Relaxed crystal structures

Y3CuGe3 (C2/m), relaxed in r2SCAN:
{"group": "C2/m", "cell": {"a": 10.613, "b": 4.249, "c": 13.874, "beta": 110.41}, "sites": [["Y", "4i", 0.0334, 0, 0.3821], ["Y", "4i", 0.1, 0, 0.9227], ["Y", "4i", 0.2444, 0, 0.226], ["Cu", "4i", 0.2582, 0, 0.6031], ["Ge", "4i", 0.3626, 0, 0.4542], ["Ge", "4i", 0.3759, 0, 0.9233], ["Ge", "4i", 0.4642, 0, 0.7655]]}

Y3CuGe3 (Imm2), relaxed in r2SCAN:
{"group": "Imm2", "cell": {"a": 4.202, "b": 4.01, "c": 17.883}, "sites": [["Y", "2b", 0, 0.5, 0.5], ["Y", "2a", 0, 0, 0.681], ["Y", "2a", 0, 0, 0.3143], ["Cu", "2b", 0, 0.5, 0.0673], ["Ge", "2b", 0, 0.5, 0.9388], ["Ge", "2a", 0, 0, 0.1406], ["Ge", "2a", 0, 0, 0.8468]]}

Y3RuGe3 (C2/m), relaxed in r2SCAN:
{"group": "C2/m", "cell": {"a": 10.764, "b": 4.265, "c": 13.853, "beta": 110.67}, "sites": [["Y", "4i", 0.0234, 0, 0.3779], ["Y", "4i", 0.0992, 0, 0.9202], ["Y", "4i", 0.2427, 0, 0.2297], ["Ru", "4i", 0.2538, 0, 0.5865], ["Ge", "4i", 0.3621, 0, 0.455], ["Ge", "4i", 0.3765, 0, 0.9253], ["Ge", "4i", 0.4547, 0, 0.7604]]}

Y3PtGe2 (Pnma), relaxed in r2SCAN:
{"group": "Pnma", "cell": {"a": 11.568, "b": 4.27, "c": 11.397}, "sites": [["Y", "4c", 0.0569, 0.25, 0.1265], ["Y", "4c", 0.2182, 0.25, 0.8068], ["Y", "4c", 0.3795, 0.25, 0.0572], ["Pt", "4c", 0.1277, 0.25, 0.3705], ["Ge", "4c", 0.3124, 0.25, 0.5024], ["Ge", "4c", 0.4893, 0.25, 0.808]]}
